Relaxed surfaces of Sm2V2O7 (Fd-3m)

Miller indices refer to the conventional cell with roughly a = 10.2 Å. A slab's termination, or an adsorbate's site, needn't be the most stable one. Unless it was free, the lattice is the bulk crystal's, which may come from another functional.

A (211) slab (56 O, 16 Sm and 16 V atoms, net moment 16 μB), relaxed in r2SCAN+U with the first 32 atoms held:
88
Lattice="7.1734 0 0 0 17.5712 0 0 0 23.7431" pbc="T T F"
O 1.793 5.407 9.19
O 1.793 9.799 9.19
Sm 1.793 2.929 9.588
V 5.38 2.929 9.588
O 5.38 9.518 9.588
V 1.793 11.714 9.588
Sm 5.38 11.714 9.588
O 5.38 13.911 9.588
O 1.793 0.45 9.987
O 1.793 13.629 9.987
O 3.932 1.915 10.425
O 6.828 1.915 10.425
O 3.932 6.307 10.425
O 6.828 6.307 10.425
V 0 0 10.624
V 3.587 0 10.624
Sm 0 8.786 10.624
Sm 3.587 8.786 10.624
O 0.345 11.264 10.823
O 3.242 11.264 10.823
O 0.345 15.657 10.823
O 3.242 15.657 10.823
O 5.38 3.942 11.261
O 5.38 17.121 11.261
O 1.793 3.661 11.659
Sm 1.793 5.857 11.659
V 5.38 5.857 11.659
O 1.793 8.053 11.659
V 1.793 14.643 11.659
Sm 5.38 14.643 11.659
O 5.38 7.772 12.058
O 5.38 12.164 12.058
O 3.117 9.064 6.452
O 0.493 9.816 6.547
Sm 3.815 3.224 6.645
O 5.014 1.224 6.808
O 3.35 5.464 6.813
V 6.922 11.301 6.799
O 0.424 5.365 6.866
O 5.326 10.942 7.135
O 5.369 15.516 7.158
O 2.077 2.226 7.296
O 1.777 15.437 7.382
Sm 5.187 8.494 7.484
V 1.924 8.794 7.617
V 5.307 17.229 7.593
Sm 1.82 0.06 7.75
O 5.451 6.306 8.113
O 0.419 7.709 8.144
O 0.227 12.315 8.148
V 0.033 5.856 8.336
O 3.07 12.222 8.421
V 3.548 5.818 8.472
O 3.27 7.766 8.538
Sm 3.447 14.562 8.584
Sm 0.042 14.776 8.596
O 6.867 17.2 8.565
O 3.904 3.847 8.74
O 3.851 17.072 8.657
O 6.617 3.863 8.77
O 0.317 13.723 12.508
O 3.031 13.708 12.477
O 0.265 0.499 12.591
O 3.281 0.371 12.683
Sm 3.628 2.794 12.653
Sm 7.034 3.009 12.664
O 6.858 9.804 12.71
O 6.656 5.349 12.827
V 7.135 11.753 12.776
V 3.62 11.713 12.911
O 3.812 5.255 13.101
O 4.007 9.861 13.101
O 1.866 11.266 13.133
Sm 5.407 17.511 13.498
V 5.511 8.776 13.631
V 1.72 0.341 13.655
Sm 1.603 9.077 13.763
O 5.364 2.134 13.866
O 5.665 15.345 13.952
O 1.783 2.054 14.09
O 1.738 6.628 14.113
V 3.334 6.27 14.448
O 6.939 12.106 14.435
O 4.01 12.205 14.38
O 1.428 16.346 14.44
Sm 0.229 14.347 14.602
O 4.076 7.756 14.698
O 6.703 8.505 14.796

A (211) slab with H added as an adsorbate (1 H, 56 O, 16 Sm and 16 V atoms, net moment 17 μB), relaxed in r2SCAN+U with the first 28 atoms held:
89
Lattice="7.1734 0 0 0 17.5712 0 0 0 23.7431" pbc="T T F"
O 3.117 9.064 6.45
O 0.493 9.816 6.544
Sm 3.815 3.224 6.643
O 5.014 1.224 6.806
O 3.35 5.464 6.81
V 6.922 11.301 6.797
O 0.424 5.365 6.864
O 5.326 10.942 7.132
O 5.369 15.516 7.155
O 2.077 2.226 7.293
O 1.777 15.437 7.379
Sm 5.187 8.494 7.482
V 1.924 8.794 7.614
V 5.307 17.229 7.59
Sm 1.82 0.06 7.748
O 5.451 6.306 8.11
O 0.419 7.709 8.142
O 0.227 12.315 8.145
V 0.033 5.856 8.333
O 3.07 12.222 8.418
V 3.548 5.818 8.469
O 3.27 7.766 8.535
Sm 3.447 14.562 8.581
Sm 0.042 14.776 8.593
O 6.867 17.2 8.562
O 3.904 3.847 8.737
O 3.851 17.072 8.654
O 6.617 3.863 8.768
O 1.711 5.399 9.184
O 1.807 9.745 9.212
Sm 1.544 2.998 9.411
O 5.38 9.425 9.463
V 1.891 11.645 9.596
Sm 5.234 11.72 9.656
O 5.366 13.95 9.689
O 1.775 0.569 9.937
V 5.373 3.093 9.878
O 1.689 13.641 9.887
O 4.038 1.901 10.516
O 6.862 6.448 10.529
V 3.572 0.005 10.628
V 7.15 0.055 10.638
O 6.806 2.004 10.559
O 3.851 6.281 10.586
Sm 0.047 8.866 10.6
O 0.28 11.391 10.633
Sm 3.625 8.765 10.743
O 3.235 15.603 10.703
O 3.257 11.167 10.779
O 0.496 15.768 10.774
O 5.364 17.054 11.338
O 5.342 3.971 11.428
V 1.787 14.579 11.392
Sm 1.713 5.885 11.507
O 1.774 3.665 11.577
V 5.415 5.967 11.669
O 1.791 8.177 11.934
Sm 5.144 14.608 11.853
O 5.38 7.916 12.148
O 5.221 12.252 12.114
O 0.291 13.763 12.374
O 3.001 13.777 12.513
O 0.268 0.481 12.647
O 3.254 0.356 12.696
Sm 3.596 2.851 12.664
O 6.824 9.932 12.675
V 7.086 11.841 12.725
Sm 7.124 2.923 12.764
O 6.86 5.317 13.033
V 3.552 11.834 13.021
O 1.804 11.368 13.076
O 3.768 5.304 13.207
O 3.969 10.011 13.167
Sm 5.381 17.528 13.541
V 1.737 0.364 13.716
V 5.478 8.941 13.669
H 7.131 5.901 13.758
O 5.349 2.144 13.874
Sm 1.574 9.201 13.875
O 5.767 15.371 14.006
O 1.779 2.111 14.097
O 1.629 6.702 14.359
O 6.899 12.219 14.367
V 3.263 6.385 14.48
O 3.852 12.285 14.522
Sm 0.426 14.412 14.469
O 1.518 16.464 14.625
O 4.007 7.895 14.67
O 6.662 8.69 14.85

A (211) slab with H added as an adsorbate (1 H, 56 O, 16 Sm and 16 V atoms, net moment 17 μB), relaxed in r2SCAN+U with the first 28 atoms held:
89
Lattice="7.1734 0 0 0 17.5712 0 0 0 23.7431" pbc="T T F"
O 3.117 9.064 6.45
O 0.493 9.816 6.544
Sm 3.815 3.224 6.643
O 5.014 1.224 6.806
O 3.35 5.464 6.81
V 6.922 11.301 6.797
O 0.424 5.365 6.864
O 5.326 10.942 7.132
O 5.369 15.516 7.155
O 2.077 2.226 7.293
O 1.777 15.437 7.379
Sm 5.187 8.494 7.482
V 1.924 8.794 7.614
V 5.307 17.229 7.59
Sm 1.82 0.06 7.748
O 5.451 6.306 8.11
O 0.419 7.709 8.142
O 0.227 12.315 8.145
V 0.033 5.856 8.333
O 3.07 12.222 8.418
V 3.548 5.818 8.469
O 3.27 7.766 8.535
Sm 3.447 14.562 8.581
Sm 0.042 14.776 8.593
O 6.867 17.2 8.562
O 3.904 3.847 8.737
O 3.851 17.072 8.654
O 6.617 3.863 8.768
O 1.722 5.433 9.2
O 1.827 9.765 9.189
Sm 1.55 3.014 9.42
O 5.362 9.432 9.457
V 1.884 11.671 9.583
Sm 5.231 11.733 9.647
O 5.362 13.957 9.703
V 5.363 3.07 9.845
O 1.778 0.593 9.936
O 1.712 13.624 9.915
O 4.067 1.88 10.475
O 6.864 6.454 10.472
V 7.141 0.103 10.644
O 6.811 2.042 10.583
Sm 0.067 8.9 10.552
O 0.266 11.362 10.619
V 3.571 17.566 10.631
O 3.917 6.266 10.691
O 3.237 15.602 10.66
O 0.494 15.814 10.733
Sm 3.661 8.677 10.75
O 3.241 11.147 10.82
O 5.364 17.063 11.349
O 5.266 3.999 11.376
V 1.738 14.669 11.385
O 1.779 3.677 11.565
Sm 1.667 5.892 11.631
V 5.556 5.949 11.678
O 1.77 8.208 11.868
Sm 5.109 14.637 11.909
O 5.164 12.262 12.046
O 5.456 7.84 12.132
O 0.195 13.727 12.221
O 0.28 0.512 12.64
O 3.258 0.364 12.715
Sm 3.588 2.84 12.661
O 6.769 9.926 12.66
V 7.025 11.86 12.658
Sm 7.098 2.993 12.768
O 6.786 5.36 12.821
V 3.519 11.622 12.84
O 2.696 14.293 12.83
O 1.781 11.414 13.054
O 3.903 9.832 13.17
O 3.702 5.189 13.298
Sm 5.419 17.537 13.567
V 1.732 0.425 13.749
V 5.471 8.852 13.698
Sm 1.503 9.181 13.838
O 5.355 2.162 13.868
O 5.959 15.394 13.917
O 1.769 2.18 14.086
O 1.684 6.808 14.229
O 6.871 12.271 14.304
Sm 0.705 14.432 14.286
V 3.26 6.315 14.524
O 4.009 12.306 14.475
O 4.19 7.712 14.723
H 4.938 12.188 14.732
O 1.474 16.603 14.738
O 6.656 8.762 14.89

A (211) slab with H added as an adsorbate (1 H, 56 O, 16 Sm and 16 V atoms, net moment 17 μB), relaxed in r2SCAN+U with the first 28 atoms held:
89
Lattice="7.1734 0 0 0 17.5712 0 0 0 23.7431" pbc="T T F"
O 3.117 9.064 6.45
O 0.493 9.816 6.544
Sm 3.815 3.224 6.643
O 5.014 1.224 6.806
O 3.35 5.464 6.81
V 6.922 11.301 6.797
O 0.424 5.365 6.864
O 5.326 10.942 7.132
O 5.369 15.516 7.155
O 2.077 2.226 7.293
O 1.777 15.437 7.379
Sm 5.187 8.494 7.482
V 1.924 8.794 7.614
V 5.307 17.229 7.59
Sm 1.82 0.06 7.748
O 5.451 6.306 8.11
O 0.419 7.709 8.142
O 0.227 12.315 8.145
V 0.033 5.856 8.333
O 3.07 12.222 8.418
V 3.548 5.818 8.469
O 3.27 7.766 8.535
Sm 3.447 14.562 8.581
Sm 0.042 14.776 8.593
O 6.867 17.2 8.562
O 3.904 3.847 8.737
O 3.851 17.072 8.654
O 6.617 3.863 8.768
O 1.744 5.415 9.194
O 1.849 9.741 9.215
Sm 1.509 2.992 9.406
O 5.406 9.421 9.469
V 1.927 11.616 9.609
Sm 5.269 11.718 9.676
O 5.349 13.953 9.677
O 1.746 0.574 9.935
V 5.332 3.112 9.905
O 1.695 13.637 9.9
O 6.912 6.477 10.435
O 4.013 1.908 10.512
V 3.541 0.033 10.637
V 7.123 0.05 10.635
O 6.75 2.016 10.57
Sm 0.091 8.948 10.647
O 0.331 11.395 10.622
O 3.951 6.273 10.735
O 0.413 15.732 10.734
Sm 3.657 8.752 10.771
O 3.304 11.138 10.786
O 3.181 15.641 10.782
O 5.328 17.067 11.339
O 5.22 4.039 11.422
V 1.772 14.551 11.372
O 1.718 3.63 11.537
Sm 1.728 5.862 11.563
V 5.618 6.044 11.625
Sm 5.199 14.633 11.836
O 5.527 7.931 12.028
O 1.806 8.147 11.971
O 5.326 12.241 12.113
O 3.128 13.664 12.405
O 0.383 13.865 12.502
O 0.218 0.491 12.634
O 3.194 0.399 12.704
Sm 3.501 2.891 12.722
Sm 7.052 3.021 12.761
O 6.813 5.409 12.802
O 6.905 9.982 12.758
V 7.148 11.869 12.824
V 3.596 11.904 12.993
O 1.85 11.447 13.093
O 3.935 9.911 13.181
Sm 5.327 0.008 13.53
O 3.176 5.141 13.456
V 5.446 8.906 13.645
V 1.667 0.395 13.719
O 5.302 2.191 13.874
Sm 1.65 9.279 13.891
O 5.67 15.417 14.03
O 1.683 2.129 14.112
O 6.926 12.279 14.445
O 3.949 12.247 14.51
O 4.491 7.478 14.608
Sm 0.311 14.507 14.596
V 3.248 6.347 14.724
O 1.445 16.505 14.664
O 1.821 7.186 14.98
O 6.772 8.926 15.058
H 6.671 8.214 15.699

A (211) slab with H added as an adsorbate (1 H, 56 O, 16 Sm and 16 V atoms, net moment 15 μB), relaxed in r2SCAN+U with the first 28 atoms held:
89
Lattice="7.1734 0 0 0 17.5712 0 0 0 23.7431" pbc="T T F"
O 3.117 9.064 6.45
O 0.493 9.816 6.544
Sm 3.815 3.224 6.643
O 5.014 1.224 6.806
O 3.35 5.464 6.81
V 6.922 11.301 6.797
O 0.424 5.365 6.864
O 5.326 10.942 7.132
O 5.369 15.516 7.155
O 2.077 2.226 7.293
O 1.777 15.437 7.379
Sm 5.187 8.494 7.482
V 1.924 8.794 7.614
V 5.307 17.229 7.59
Sm 1.82 0.06 7.748
O 5.451 6.306 8.11
O 0.419 7.709 8.142
O 0.227 12.315 8.145
V 0.033 5.856 8.333
O 3.07 12.222 8.418
V 3.548 5.818 8.469
O 3.27 7.766 8.535
Sm 3.447 14.562 8.581
Sm 0.042 14.776 8.593
O 6.867 17.2 8.562
O 3.904 3.847 8.737
O 3.851 17.072 8.654
O 6.617 3.863 8.768
O 1.722 5.421 9.204
O 1.83 9.75 9.205
Sm 1.543 3.008 9.422
O 5.386 9.426 9.46
V 1.903 11.644 9.602
Sm 5.24 11.721 9.66
O 5.363 13.949 9.681
O 1.764 0.568 9.939
V 5.354 3.082 9.863
O 1.688 13.645 9.89
O 4.03 1.889 10.497
O 6.866 6.476 10.469
V 3.559 0.005 10.631
V 7.138 0.06 10.637
O 6.792 2.021 10.573
Sm 0.077 8.916 10.581
O 0.296 11.386 10.625
O 3.927 6.259 10.679
O 3.225 15.605 10.72
Sm 3.652 8.748 10.752
O 3.272 11.156 10.78
O 0.469 15.753 10.772
O 5.351 17.055 11.334
O 5.241 3.997 11.382
V 1.781 14.575 11.395
O 1.76 3.674 11.577
Sm 1.662 5.897 11.602
V 5.546 5.986 11.666
Sm 5.16 14.608 11.844
O 1.798 8.196 11.905
O 5.446 7.87 12.116
O 5.259 12.244 12.108
O 0.322 13.772 12.424
O 3.04 13.715 12.459
O 0.243 0.486 12.63
O 3.234 0.365 12.695
Sm 3.56 2.854 12.68
O 6.829 9.924 12.677
Sm 7.077 2.992 12.763
O 6.771 5.351 12.795
V 7.11 11.835 12.758
V 3.569 11.841 12.998
O 4.001 9.976 13.143
O 1.82 11.348 13.082
O 3.701 5.259 13.299
Sm 5.367 17.542 13.536
V 1.701 0.372 13.701
V 5.483 8.91 13.666
O 5.33 2.153 13.858
Sm 1.581 9.175 13.87
O 5.716 15.373 14.01
O 1.735 2.114 14.081
O 1.644 6.714 14.253
O 6.91 12.21 14.392
V 3.224 6.331 14.544
O 3.886 12.256 14.501
Sm 0.363 14.435 14.521
O 3.997 7.83 14.604
O 1.464 16.463 14.609
O 6.646 8.708 14.86
H 3.297 5.583 16.008

A (211) slab with H added as an adsorbate (1 H, 56 O, 16 Sm and 16 V atoms, net moment 15 μB), relaxed in r2SCAN+U with the first 28 atoms held:
89
Lattice="7.1734 0 0 0 17.5712 0 0 0 23.7431" pbc="T T F"
O 3.117 9.064 6.45
O 0.493 9.816 6.544
Sm 3.815 3.224 6.643
O 5.014 1.224 6.806
O 3.35 5.464 6.81
V 6.922 11.301 6.797
O 0.424 5.365 6.864
O 5.326 10.942 7.132
O 5.369 15.516 7.155
O 2.077 2.226 7.293
O 1.777 15.437 7.379
Sm 5.187 8.494 7.482
V 1.924 8.794 7.614
V 5.307 17.229 7.59
Sm 1.82 0.06 7.748
O 5.451 6.306 8.11
O 0.419 7.709 8.142
O 0.227 12.315 8.145
V 0.033 5.856 8.333
O 3.07 12.222 8.418
V 3.548 5.818 8.469
O 3.27 7.766 8.535
Sm 3.447 14.562 8.581
Sm 0.042 14.776 8.593
O 6.867 17.2 8.562
O 3.904 3.847 8.737
O 3.851 17.072 8.654
O 6.617 3.863 8.768
O 1.742 5.427 9.189
O 1.84 9.76 9.199
Sm 1.521 2.999 9.404
O 5.366 9.422 9.469
V 1.889 11.673 9.59
Sm 5.237 11.731 9.645
O 5.36 13.957 9.706
O 1.768 0.605 9.934
V 5.343 3.095 9.88
O 1.723 13.626 9.931
O 6.901 6.453 10.427
O 4.073 1.895 10.486
V 3.564 0.013 10.633
V 7.127 0.118 10.646
O 6.785 2.057 10.598
Sm 0.078 8.915 10.581
O 0.274 11.371 10.61
O 3.938 6.282 10.735
O 3.229 15.619 10.654
O 0.486 15.83 10.721
Sm 3.645 8.69 10.765
O 3.251 11.139 10.83
O 5.233 4.046 11.424
V 1.728 14.698 11.391
O 5.351 17.072 11.352
O 1.757 3.633 11.524
Sm 1.726 5.853 11.572
V 5.627 5.995 11.628
Sm 5.094 14.656 11.911
O 1.76 8.165 11.953
O 5.166 12.266 12.05
O 5.52 7.882 12.061
O 0.181 13.756 12.22
O 0.263 0.526 12.64
O 3.237 0.389 12.723
Sm 3.543 2.87 12.713
O 6.767 9.969 12.651
V 7.026 11.894 12.659
Sm 7.088 3.026 12.781
O 6.838 5.414 12.805
V 3.549 11.594 12.854
O 2.662 14.393 12.861
O 1.811 11.462 13.046
O 3.882 9.791 13.225
O 3.155 5.115 13.456
Sm 5.401 17.562 13.568
V 5.485 8.842 13.676
V 1.708 0.436 13.758
O 5.34 2.191 13.874
Sm 1.47 9.26 13.886
O 5.936 15.417 13.913
O 1.731 2.183 14.109
O 6.89 12.29 14.308
Sm 0.687 14.467 14.294
O 4.028 12.323 14.468
O 4.447 7.434 14.555
V 3.191 6.332 14.698
H 4.95 12.192 14.741
O 1.431 16.634 14.766
O 1.758 7.178 14.87
O 6.595 8.9 14.92

A (211) slab with H added as an adsorbate (1 H, 56 O, 16 Sm and 16 V atoms, net moment 15 μB), relaxed in r2SCAN+U with the first 28 atoms held:
89
Lattice="7.1734 0 0 0 17.5712 0 0 0 23.7431" pbc="T T F"
O 3.117 9.064 6.45
O 0.493 9.816 6.544
Sm 3.815 3.224 6.643
O 5.014 1.224 6.806
O 3.35 5.464 6.81
V 6.922 11.301 6.797
O 0.424 5.365 6.864
O 5.326 10.942 7.132
O 5.369 15.516 7.155
O 2.077 2.226 7.293
O 1.777 15.437 7.379
Sm 5.187 8.494 7.482
V 1.924 8.794 7.614
V 5.307 17.229 7.59
Sm 1.82 0.06 7.748
O 5.451 6.306 8.11
O 0.419 7.709 8.142
O 0.227 12.315 8.145
V 0.033 5.856 8.333
O 3.07 12.222 8.418
V 3.548 5.818 8.469
O 3.27 7.766 8.535
Sm 3.447 14.562 8.581
Sm 0.042 14.776 8.593
O 6.867 17.2 8.562
O 3.904 3.847 8.737
O 3.851 17.072 8.654
O 6.617 3.863 8.768
O 1.729 5.432 9.202
O 1.833 9.761 9.197
Sm 1.539 3.009 9.414
O 5.365 9.427 9.463
V 1.886 11.672 9.584
Sm 5.237 11.732 9.646
O 5.361 13.956 9.704
O 1.774 0.596 9.935
V 5.355 3.078 9.855
O 1.715 13.624 9.92
O 4.07 1.883 10.478
O 6.878 6.456 10.459
V 3.568 -0.001 10.632
V 7.135 0.107 10.643
O 6.801 2.045 10.586
Sm 0.072 8.903 10.566
O 0.269 11.364 10.616
O 3.927 6.274 10.703
O 3.232 15.607 10.657
O 0.492 15.82 10.726
Sm 3.654 8.685 10.756
O 3.243 11.153 10.825
O 5.252 4.015 11.389
V 1.732 14.68 11.387
O 5.359 17.062 11.35
O 1.769 3.659 11.55
Sm 1.699 5.875 11.615
V 5.584 5.964 11.657
O 1.769 8.191 11.896
Sm 5.098 14.639 11.911
O 5.169 12.258 12.044
O 5.474 7.85 12.12
O 0.188 13.738 12.219
O 0.273 0.513 12.639
O 3.249 0.365 12.718
Sm 3.573 2.842 12.673
O 6.773 9.936 12.66
V 7.024 11.873 12.656
Sm 7.092 3 12.769
O 6.807 5.373 12.813
V 3.53 11.613 12.847
O 2.68 14.334 12.843
O 1.795 11.426 13.051
O 3.897 9.821 13.193
O 3.523 5.158 13.334
Sm 5.413 17.54 13.568
V 5.474 8.85 13.696
V 1.722 0.426 13.751
O 5.349 2.166 13.868
Sm 1.488 9.206 13.855
O 5.947 15.396 13.917
O 1.755 2.179 14.09
O 6.88 12.277 14.305
Sm 0.696 14.442 14.29
O 1.661 6.907 14.41
O 4.024 12.335 14.461
V 3.219 6.316 14.58
O 4.255 7.64 14.693
H 4.955 12.21 14.71
O 1.449 16.615 14.75
O 6.633 8.813 14.908

A (211) slab with H added as an adsorbate (1 H, 56 O, 16 Sm and 16 V atoms, net moment 17 μB), relaxed in r2SCAN+U with the first 28 atoms held:
89
Lattice="7.1734 0 0 0 17.5712 0 0 0 23.7431" pbc="T T F"
O 3.117 9.064 6.45
O 0.493 9.816 6.544
Sm 3.815 3.224 6.643
O 5.014 1.224 6.806
O 3.35 5.464 6.81
V 6.922 11.301 6.797
O 0.424 5.365 6.864
O 5.326 10.942 7.132
O 5.369 15.516 7.155
O 2.077 2.226 7.293
O 1.777 15.437 7.379
Sm 5.187 8.494 7.482
V 1.924 8.794 7.614
V 5.307 17.229 7.59
Sm 1.82 0.06 7.748
O 5.451 6.306 8.11
O 0.419 7.709 8.142
O 0.227 12.315 8.145
V 0.033 5.856 8.333
O 3.07 12.222 8.418
V 3.548 5.818 8.469
O 3.27 7.766 8.535
Sm 3.447 14.562 8.581
Sm 0.042 14.776 8.593
O 6.867 17.2 8.562
O 3.904 3.847 8.737
O 3.851 17.072 8.654
O 6.617 3.863 8.768
O 1.721 5.428 9.204
O 1.809 9.768 9.194
Sm 1.537 3.011 9.418
O 5.341 9.431 9.463
V 1.892 11.667 9.566
Sm 5.198 11.716 9.659
O 5.366 13.941 9.683
O 1.768 0.571 9.937
V 5.35 3.085 9.866
O 1.692 13.631 9.887
O 4.039 1.88 10.489
O 6.859 6.452 10.471
Sm 0.043 8.842 10.537
V 3.57 0.004 10.627
V 7.14 0.077 10.641
O 6.789 2.017 10.565
O 0.244 11.366 10.618
O 3.911 6.26 10.699
O 3.24 15.598 10.677
Sm 3.635 8.742 10.812
O 3.206 11.209 10.82
O 0.514 15.783 10.777
O 5.362 17.041 11.336
O 5.235 3.992 11.383
V 1.787 14.608 11.39
O 1.752 3.655 11.567
Sm 1.674 5.88 11.639
V 5.541 5.973 11.676
O 1.742 8.191 11.874
Sm 5.157 14.605 11.867
O 5.425 7.844 12.128
O 5.278 12.235 12.071
O 0.269 13.729 12.301
V 7.107 11.786 12.495
O 0.252 0.486 12.635
O 6.746 9.902 12.614
O 2.95 13.858 12.578
O 3.245 0.352 12.695
Sm 3.558 2.84 12.68
Sm 7.079 2.974 12.765
O 6.762 5.339 12.809
V 3.51 11.862 12.986
O 3.856 9.873 13.125
O 1.604 11.447 13.142
O 3.6 5.177 13.323
Sm 5.385 17.519 13.548
V 1.717 0.373 13.71
V 5.391 8.909 13.679
Sm 1.462 9.204 13.843
O 5.333 2.136 13.864
O 5.861 15.362 13.967
O 1.742 2.122 14.088
O 1.614 6.826 14.281
Sm 0.535 14.361 14.39
V 3.192 6.336 14.547
O 3.908 12.19 14.518
O 6.705 12.291 14.477
O 1.514 16.48 14.624
O 4.12 7.737 14.703
H 5.75 12.207 14.664
O 6.575 8.836 14.878

A (211) slab with H added as an adsorbate (1 H, 56 O, 16 Sm and 16 V atoms, net moment 17 μB), relaxed in r2SCAN+U with the first 28 atoms held:
89
Lattice="7.1734 0 0 0 17.5712 0 0 0 23.7431" pbc="T T F"
O 3.117 9.064 6.45
O 0.493 9.816 6.544
Sm 3.815 3.224 6.643
O 5.014 1.224 6.806
O 3.35 5.464 6.81
V 6.922 11.301 6.797
O 0.424 5.365 6.864
O 5.326 10.942 7.132
O 5.369 15.516 7.155
O 2.077 2.226 7.293
O 1.777 15.437 7.379
Sm 5.187 8.494 7.482
V 1.924 8.794 7.614
V 5.307 17.229 7.59
Sm 1.82 0.06 7.748
O 5.451 6.306 8.11
O 0.419 7.709 8.142
O 0.227 12.315 8.145
V 0.033 5.856 8.333
O 3.07 12.222 8.418
V 3.548 5.818 8.469
O 3.27 7.766 8.535
Sm 3.447 14.562 8.581
Sm 0.042 14.776 8.593
O 6.867 17.2 8.562
O 3.904 3.847 8.737
O 3.851 17.072 8.654
O 6.617 3.863 8.768
O 1.725 5.427 9.205
O 1.812 9.767 9.197
Sm 1.531 3.008 9.415
O 5.342 9.428 9.467
V 1.893 11.668 9.567
Sm 5.199 11.714 9.656
O 5.366 13.94 9.681
O 1.766 0.573 9.936
V 5.346 3.089 9.873
O 1.692 13.632 9.889
O 4.04 1.882 10.491
O 6.866 6.452 10.462
Sm 0.046 8.844 10.544
V 3.568 0.007 10.627
V 7.137 0.079 10.641
O 6.784 2.019 10.568
O 0.247 11.367 10.615
O 3.916 6.263 10.709
O 3.239 15.601 10.676
Sm 3.632 8.746 10.82
O 3.209 11.211 10.821
O 0.511 15.784 10.777
O 5.36 17.043 11.335
O 5.229 4.001 11.393
V 1.787 14.611 11.391
O 1.746 3.646 11.559
Sm 1.689 5.871 11.626
V 5.558 5.982 11.665
O 1.741 8.181 11.891
Sm 5.156 14.608 11.863
O 5.436 7.848 12.121
O 5.283 12.236 12.07
O 0.268 13.736 12.306
V 7.107 11.793 12.492
O 0.248 0.487 12.635
O 6.744 9.909 12.612
O 2.955 13.856 12.57
O 3.24 0.353 12.696
Sm 3.549 2.844 12.689
Sm 7.075 2.979 12.767
O 6.774 5.348 12.806
V 3.51 11.863 12.983
O 3.851 9.869 13.128
O 1.604 11.458 13.134
O 3.5 5.158 13.355
Sm 5.38 17.522 13.548
V 1.711 0.372 13.71
V 5.39 8.913 13.677
O 5.329 2.139 13.865
Sm 1.451 9.219 13.853
O 5.848 15.363 13.969
O 1.734 2.119 14.091
O 1.596 6.886 14.387
Sm 0.52 14.363 14.395
O 3.908 12.189 14.515
O 6.71 12.284 14.479
V 3.167 6.344 14.578
O 1.507 16.48 14.625
O 4.154 7.706 14.688
H 5.761 12.184 14.674
O 6.559 8.876 14.889

A (211) slab with H added as an adsorbate (1 H, 56 O, 16 Sm and 16 V atoms, net moment 17 μB), relaxed in r2SCAN+U with the first 28 atoms held:
89
Lattice="7.1734 0 0 0 17.5712 0 0 0 23.7431" pbc="T T F"
O 3.117 9.064 6.45
O 0.493 9.816 6.544
Sm 3.815 3.224 6.643
O 5.014 1.224 6.806
O 3.35 5.464 6.81
V 6.922 11.301 6.797
O 0.424 5.365 6.864
O 5.326 10.942 7.132
O 5.369 15.516 7.155
O 2.077 2.226 7.293
O 1.777 15.437 7.379
Sm 5.187 8.494 7.482
V 1.924 8.794 7.614
V 5.307 17.229 7.59
Sm 1.82 0.06 7.748
O 5.451 6.306 8.11
O 0.419 7.709 8.142
O 0.227 12.315 8.145
V 0.033 5.856 8.333
O 3.07 12.222 8.418
V 3.548 5.818 8.469
O 3.27 7.766 8.535
Sm 3.447 14.562 8.581
Sm 0.042 14.776 8.593
O 6.867 17.2 8.562
O 3.904 3.847 8.737
O 3.851 17.072 8.654
O 6.617 3.863 8.768
O 1.725 5.439 9.202
O 1.815 9.758 9.191
Sm 1.546 3.016 9.42
O 5.367 9.427 9.459
V 1.9 11.666 9.587
Sm 5.199 11.729 9.645
O 5.363 13.953 9.704
V 5.361 3.07 9.846
O 1.778 0.601 9.936
O 1.723 13.61 9.952
O 4.073 1.882 10.476
O 6.874 6.46 10.474
V 7.139 0.11 10.644
O 6.809 2.049 10.587
Sm 0.061 8.897 10.579
O 0.229 11.347 10.597
V 3.568 17.566 10.635
O 3.922 6.271 10.691
Sm 3.643 8.675 10.715
O 3.236 15.607 10.652
O 0.489 15.821 10.713
O 3.215 11.127 10.816
O 5.266 4.013 11.377
V 1.73 14.698 11.405
O 5.362 17.067 11.355
O 1.774 3.68 11.557
Sm 1.689 5.893 11.642
V 5.568 5.955 11.667
O 1.788 8.219 11.891
Sm 5.11 14.648 11.91
O 5.095 12.264 12.042
O 5.453 7.856 12.13
O 0.189 13.756 12.241
V 7.117 11.853 12.517
O 0.281 0.522 12.638
O 3.251 0.367 12.73
Sm 3.581 2.841 12.664
O 6.816 9.912 12.711
Sm 7.094 3.004 12.768
O 6.789 5.381 12.826
O 2.651 14.46 12.894
V 3.636 11.592 13.003
O 1.868 11.476 13.097
O 3.626 5.175 13.303
O 3.953 9.849 13.286
Sm 5.424 17.545 13.575
V 5.538 8.81 13.727
V 1.722 0.443 13.769
O 5.352 2.175 13.868
Sm 1.52 9.224 13.861
O 5.934 15.398 13.923
O 1.761 2.202 14.087
O 1.71 6.873 14.3
Sm 0.699 14.463 14.313
O 4.009 12.272 14.424
O 6.885 12.317 14.48
V 3.266 6.306 14.555
O 4.276 7.646 14.726
H 5.936 12.313 14.699
O 1.396 16.67 14.796
O 6.704 8.71 14.923
